Relaxed structures from a DFT study of ZrZn (Pm-3m)

They can include metastable forms and reference structures, such as a clean host or a free molecule. Learned potentials proposed many of the starting structures, and made any amorphous part.

A crystal (1 Zn and 1 Zr atoms), relaxed in rev-vdW-DF2:
2
Lattice="3.3196 0 0 0 3.3196 0 0 0 3.3196" pbc="T T T"
Zn 0 0 0
Zr 1.66 1.66 1.66
